Relaxed structures: Ir(001) on HfO2(001) (baddeleyite structure)

The metal film is strained to fit the substrate, and the learned potential PET-MAD placed it. DFT then relaxed the substrate's upper half and the film's two nearest planes, with the rest of the film rigid.

The substrate's slab alone (32 Hf and 64 O atoms), relaxed in r2SCAN+rVV10:
96
Lattice="10.1846 0 0 0 10.3677 0 0 0 28.1905" pbc="T T F"
O 1.488 1.514 5.5
O 6.58 1.514 5.5
O 1.488 6.698 5.5
O 6.58 6.698 5.5
O 3.795 4.166 5.854
O 8.887 4.166 5.854
O 3.795 9.35 5.854
O 8.887 9.35 5.854
Hf 0.268 0.239 6.414
Hf 5.36 0.239 6.414
Hf 0.268 5.423 6.414
Hf 5.36 5.423 6.414
Hf 2.623 2.763 6.657
Hf 7.715 2.763 6.657
Hf 2.623 7.946 6.657
Hf 7.715 7.946 6.657
O 4.128 1.546 7.155
O 9.22 1.546 7.155
O 4.128 6.729 7.155
O 9.22 6.729 7.155
O 1.038 3.871 7.583
O 6.131 3.871 7.583
O 1.038 9.055 7.583
O 6.131 9.055 7.583
O 1.408 1.202 8.057
O 6.501 1.202 8.057
O 1.408 6.386 8.057
O 6.501 6.386 8.057
O 3.356 3.508 8.587
O 8.449 3.508 8.587
O 3.356 8.692 8.587
O 8.449 8.692 8.587
Hf 5.029 2.372 8.974
Hf 10.122 2.372 8.974
Hf 5.029 7.555 8.974
Hf 10.122 7.555 8.974
Hf 2.172 4.947 9.362
Hf 7.265 4.947 9.362
Hf 2.172 10.131 9.362
Hf 7.265 10.131 9.362
O 3.828 0.927 9.732
O 8.92 0.927 9.732
O 3.828 6.111 9.732
O 8.92 6.111 9.732
O 0.587 3.844 10.377
O 5.68 3.844 10.377
O 0.587 9.028 10.377
O 5.68 9.028 10.377
O 1.056 1.32 10.68
O 6.148 1.32 10.68
O 1.056 6.504 10.68
O 6.148 6.504 10.68
O 2.944 4.243 11.218
O 8.037 4.243 11.218
O 2.944 9.427 11.218
O 8.037 9.427 11.218
Hf 4.582 0.235 11.625
Hf 9.674 0.235 11.625
Hf 4.582 5.419 11.625
Hf 9.674 5.419 11.625
Hf 1.735 2.82 12.008
Hf 6.827 2.82 12.008
Hf 1.735 8.004 12.008
Hf 6.827 8.004 12.008
O 3.397 1.668 12.402
O 8.49 1.668 12.402
O 3.397 6.852 12.402
O 8.49 6.852 12.402
O 0.267 3.987 12.916
O 5.359 3.987 12.916
O 0.267 9.171 12.916
O 5.359 9.171 12.916
O 0.622 1.321 13.426
O 5.715 1.321 13.426
O 0.622 6.504 13.426
O 5.715 6.504 13.426
O 2.643 3.656 13.817
O 7.735 3.656 13.817
O 2.643 8.84 13.817
O 7.735 8.84 13.817
Hf 4.135 2.425 14.332
Hf 9.227 2.424 14.332
Hf 4.135 7.608 14.332
Hf 9.227 7.608 14.332
Hf 1.404 4.953 14.572
Hf 6.496 4.953 14.572
Hf 1.404 10.137 14.572
Hf 6.496 10.137 14.572
O 2.962 1.029 15.141
O 8.054 1.029 15.141
O 2.962 6.213 15.141
O 8.054 6.213 15.141
O 0.181 3.678 15.48
O 5.274 3.678 15.48
O 0.181 8.862 15.48
O 5.274 8.862 15.48

The strained film alone (52 Ir atoms), relaxed in r2SCAN+rVV10:
52
Lattice="10.1846 0 0 0 10.3677 0 0 0 28.1905" pbc="T T F"
Ir 2.962 0.005 18.02
Ir 6.88 0.802 18.02
Ir 0.613 1.6 18.02
Ir 4.53 2.397 18.02
Ir 8.446 3.195 18.02
Ir 2.178 3.992 18.02
Ir 6.097 4.79 18.02
Ir 10.014 5.587 18.02
Ir 3.745 6.385 18.02
Ir 7.662 7.182 18.02
Ir 1.395 7.98 18.02
Ir 5.312 8.777 18.02
Ir 9.229 9.575 18.02
Ir 4.92 0.403 19.73
Ir 8.838 1.201 19.73
Ir 2.571 1.999 19.73
Ir 6.487 2.796 19.731
Ir 0.22 3.593 19.73
Ir 4.137 4.391 19.73
Ir 8.055 5.189 19.73
Ir 1.787 5.986 19.731
Ir 5.704 6.783 19.73
Ir 9.621 7.581 19.73
Ir 3.353 8.379 19.73
Ir 7.271 9.176 19.73
Ir 1.003 9.973 19.73
Ir 2.962 0.006 21.586
Ir 6.879 0.803 21.586
Ir 0.612 1.601 21.586
Ir 4.529 2.398 21.586
Ir 8.446 3.196 21.586
Ir 2.178 3.993 21.586
Ir 6.096 4.791 21.586
Ir 10.013 5.588 21.586
Ir 3.745 6.386 21.586
Ir 7.662 7.183 21.586
Ir 1.395 7.981 21.586
Ir 5.312 8.778 21.586
Ir 9.229 9.576 21.586
Ir 4.92 0.405 23.503
Ir 8.838 1.202 23.503
Ir 2.57 2 23.503
Ir 6.487 2.797 23.503
Ir 0.22 3.595 23.503
Ir 4.137 4.392 23.503
Ir 8.054 5.19 23.503
Ir 1.787 5.987 23.503
Ir 5.704 6.785 23.503
Ir 9.621 7.582 23.503
Ir 3.354 8.38 23.503
Ir 7.271 9.177 23.503
Ir 1.003 9.975 23.503
